Relaxed structures: P4mm BaTiO3(110) on F-43m BeS(110)

3 cells of BaTiO3(110) on 4 of BeS(110), with [1-11] along [1-10]; the film is strained by −0.1% and −1.6% in the plane and +1.4% along its normal. The learned potential PET-MAD placed the film on the substrate, for up to three pairs of terminations. DFT then relaxed up to 6 Å on each side of the interface, with the rest of the substrate held and the rest of the film rigid, and the same atoms of each slab alone.

The interface (21 Ba, 44 Be, 63 O, 44 S and 21 Ti atoms), relaxed in r2SCAN+rVV10:
193
Lattice="6.8798 0 0 0 9.7294 0 0 0 51.84" pbc="T T F"
S 1.717 3.59 6.819
S 5.157 3.59 6.819
S 1.717 8.455 6.819
S 5.157 8.455 6.819
Be 3.438 4.526 7.31
Be 6.877 4.526 7.31
Be 3.438 9.39 7.31
Be 6.877 9.39 7.31
S 0.002 1.22 8.627
S 3.441 1.22 8.627
Be 1.722 2.434 8.569
Be 5.162 2.434 8.569
S 0.002 6.085 8.627
S 3.441 6.085 8.627
Be 1.722 7.299 8.569
Be 5.162 7.299 8.569
S 1.72 3.641 10.325
S 5.16 3.641 10.325
S 1.72 8.506 10.325
S 5.16 8.506 10.325
Be 0.001 4.861 10.355
Be 3.441 4.861 10.355
Be 0.001 9.726 10.355
Be 3.441 9.726 10.355
S 0 1.216 12.048
S 3.44 1.216 12.048
Be 1.72 2.432 12.048
Be 5.16 2.432 12.048
S 0 6.081 12.048
S 3.44 6.081 12.048
Be 1.72 7.297 12.048
Be 5.16 7.297 12.048
Be 0 0 13.768
Be 3.44 0 13.768
S 1.72 3.649 13.768
S 5.16 3.649 13.768
Be 0 4.865 13.768
Be 3.44 4.865 13.768
S 1.72 8.513 13.768
S 5.16 8.513 13.768
S 0 1.216 15.488
S 3.44 1.216 15.488
Be 1.72 2.432 15.488
Be 5.16 2.432 15.488
S 0 6.081 15.488
S 3.44 6.081 15.488
Be 1.72 7.297 15.488
Be 5.16 7.297 15.488
Be 0 0 17.208
Be 3.44 0 17.208
S 1.72 3.649 17.208
S 5.16 3.649 17.208
Be 0 4.865 17.208
Be 3.44 4.865 17.208
S 1.72 8.513 17.208
S 5.16 8.513 17.208
S 0 1.216 18.928
S 3.44 1.216 18.928
Be 1.72 2.432 18.928
Be 5.16 2.432 18.928
S 0 6.081 18.928
S 3.44 6.081 18.928
Be 1.72 7.297 18.928
Be 5.16 7.297 18.928
Be 3.446 0 20.609
S 1.726 3.668 20.584
Be 0 4.875 20.644
S 1.732 8.504 20.646
Be 6.863 9.695 20.636
S 5.173 3.654 20.689
Be 3.457 4.88 20.692
S 5.138 8.493 20.663
Be 1.628 2.401 22.226
S 6.856 1.162 22.333
S 3.457 1.265 22.315
S 6.873 6.147 22.336
Be 5.205 2.448 22.446
Be 1.766 7.276 22.368
Be 5.157 7.292 22.413
S 3.458 6.039 22.498
Be 3.546 9.44 23.566
S 1.518 3.565 23.823
Be 0.028 5.057 24.088
S 1.849 8.549 24.077
Be 0.236 0.155 24.161
Be 3.283 4.49 24.161
S 5.241 8.522 24.226
S 5.17 3.543 24.277
O 0.194 5.952 25.401
O 0.424 0.965 25.495
O 2.946 4.747 25.691
Ba 2.905 7.022 26.564
Ba 0.58 3.606 26.672
Ba 5.09 0.47 26.801
O 2.83 1.906 26.758
Ti 1.542 0.521 26.873
Ti 3.938 3.862 26.895
Ti 6.46 6.819 26.869
O 0.572 8.411 26.91
O 5.131 5.266 27.026
O 5.112 7.734 28.128
O 0.562 1.198 28.233
O 5.213 2.781 28.176
O 0.631 6.025 28.201
O 2.862 9.276 28.157
O 2.872 4.36 28.311
Ti 3.889 8.474 29.542
O 5.172 0.425 29.621
Ba 2.811 1.988 29.639
Ti 6.155 2.043 29.638
O 2.88 6.875 29.614
Ba 0.52 8.498 29.647
O 0.584 3.651 29.654
Ti 1.633 5.231 29.665
Ba 5.124 5.287 29.66
O 5.154 2.829 31.016
O 0.602 6.052 31.02
O 2.881 9.292 30.991
O 0.578 1.198 31.082
O 2.868 4.444 31.085
O 5.186 7.666 31.064
Ti 1.573 0.407 32.467
Ba 5.097 0.396 32.467
O 2.902 2.016 32.467
Ba 0.51 3.639 32.467
Ti 3.866 3.65 32.467
O 5.196 5.26 32.467
Ba 2.803 6.882 32.467
Ti 6.16 6.893 32.467
O 0.609 8.503 32.467
O 0.6 1.181 33.866
O 5.185 2.803 33.92
O 2.893 4.424 33.866
O 0.598 6.046 33.92
O 5.186 7.668 33.866
O 2.891 9.289 33.92
O 5.196 0.395 35.317
Ba 2.803 2.018 35.317
Ti 6.16 2.029 35.317
O 0.609 3.638 35.317
Ti 1.573 5.272 35.317
Ba 5.097 5.261 35.317
O 2.902 6.881 35.317
Ba 0.51 8.504 35.317
Ti 3.866 8.515 35.317
O 5.186 2.803 36.716
O 0.6 6.046 36.716
O 2.893 9.289 36.716
O 0.598 1.181 36.771
O 2.891 4.425 36.771
O 5.185 7.668 36.771
Ti 1.573 0.407 38.168
Ba 5.097 0.396 38.167
O 2.902 2.016 38.167
Ba 0.51 3.639 38.167
Ti 3.866 3.65 38.168
O 5.196 5.26 38.167
Ba 2.803 6.882 38.167
Ti 6.16 6.893 38.168
O 0.609 8.503 38.167
O 0.6 1.181 39.567
O 5.185 2.803 39.621
O 2.893 4.424 39.567
O 0.598 6.046 39.621
O 5.186 7.668 39.567
O 2.891 9.289 39.621
O 5.18 0.401 41.03
Ba 2.818 2.009 40.978
Ti 6.156 2.025 41.04
O 0.593 3.644 41.03
Ti 1.569 5.268 41.04
Ba 5.112 5.252 40.978
O 2.887 6.887 41.03
Ba 0.525 8.495 40.978
Ti 3.862 8.512 41.04
O 0.604 1.173 42.357
O 2.897 4.416 42.357
O 5.19 7.659 42.357
O 5.253 2.757 42.497
O 0.667 6 42.497
O 2.96 9.243 42.497
Ti 1.507 0.507 43.769
Ti 3.801 3.751 43.769
Ti 6.094 6.994 43.769
O 2.968 1.944 43.856
O 5.261 5.187 43.856
O 0.675 8.43 43.856
Ba 5.129 0.391 43.998
Ba 0.542 3.634 43.998
Ba 2.836 6.877 43.998
O 0.54 1.218 45.03
O 2.833 4.462 45.03
O 5.127 7.705 45.03

The strained slab of P4mm BaTiO3(110) alone (21 Ba, 63 O and 21 Ti atoms), relaxed in r2SCAN+rVV10:
105
Lattice="6.8798 0 0 0 9.7294 0 0 0 33.6" pbc="T T F"
O 0.534 1.205 7.098
O 2.826 4.448 7.098
O 5.12 7.692 7.099
Ba 5.14 0.373 8.144
Ba 0.553 3.616 8.145
Ba 2.846 6.859 8.143
Ti 1.52 0.5 8.344
O 2.966 1.923 8.267
Ti 3.813 3.744 8.344
O 5.258 5.167 8.267
Ti 6.106 6.987 8.344
O 0.672 8.409 8.267
O 5.259 2.737 9.621
O 0.673 5.98 9.621
O 2.966 9.223 9.621
O 0.616 1.155 9.766
O 2.909 4.399 9.766
O 5.203 7.642 9.766
O 5.188 0.381 11.088
Ba 2.83 1.993 11.13
Ti 6.166 2.013 11.085
O 0.602 3.624 11.088
Ba 5.123 5.236 11.13
Ti 1.579 5.256 11.085
O 2.895 6.867 11.088
Ba 0.536 8.479 11.13
Ti 3.872 8.499 11.085
O 5.176 2.799 12.477
O 0.59 6.042 12.477
O 2.883 9.285 12.476
O 0.595 1.172 12.569
O 2.889 4.415 12.569
O 5.182 7.659 12.569
Ti 1.578 0.391 13.95
Ba 5.102 0.38 13.95
O 2.907 2 13.95
Ba 0.515 3.623 13.95
Ti 3.871 3.634 13.95
O 5.201 5.243 13.95
Ba 2.808 6.866 13.95
Ti 6.165 6.877 13.95
O 0.614 8.486 13.95
O 0.605 1.165 15.35
O 2.898 4.408 15.35
O 5.191 7.651 15.35
O 5.19 2.787 15.404
O 0.603 6.03 15.404
O 2.896 9.273 15.404
O 5.201 0.379 16.8
Ba 2.808 2.002 16.8
Ti 6.165 2.012 16.801
O 0.614 3.622 16.8
Ba 5.102 5.245 16.8
Ti 1.578 5.255 16.801
O 2.907 6.865 16.8
Ba 0.515 8.488 16.8
Ti 3.871 8.499 16.801
O 5.191 2.787 18.2
O 0.605 6.03 18.2
O 2.898 9.273 18.2
O 0.603 1.165 18.254
O 2.896 4.408 18.254
O 5.19 7.651 18.254
Ti 1.578 0.391 19.651
Ba 5.102 0.38 19.65
O 2.907 2 19.651
Ba 0.515 3.623 19.65
Ti 3.871 3.634 19.651
O 5.201 5.243 19.651
Ba 2.808 6.866 19.65
Ti 6.165 6.877 19.651
O 0.614 8.486 19.651
O 0.605 1.165 21.05
O 2.898 4.408 21.05
O 5.191 7.651 21.05
O 5.19 2.787 21.104
O 0.603 6.03 21.104
O 2.896 9.273 21.104
O 5.185 0.385 22.513
Ba 2.823 1.992 22.461
Ti 6.161 2.009 22.523
O 0.598 3.628 22.513
Ba 5.117 5.236 22.461
Ti 1.574 5.252 22.523
O 2.892 6.871 22.513
Ba 0.53 8.479 22.461
Ti 3.867 8.495 22.523
O 0.609 1.157 23.84
O 2.902 4.4 23.84
O 5.195 7.643 23.84
O 5.258 2.741 23.98
O 0.672 5.984 23.98
O 2.965 9.227 23.98
Ti 1.512 0.491 25.253
O 2.973 1.927 25.339
Ti 3.806 3.735 25.253
O 5.266 5.17 25.339
Ti 6.099 6.978 25.253
O 0.68 8.414 25.339
Ba 5.134 0.375 25.482
Ba 0.547 3.618 25.482
Ba 2.84 6.861 25.482
O 0.545 1.202 26.514
O 2.838 4.446 26.514
O 5.132 7.689 26.514
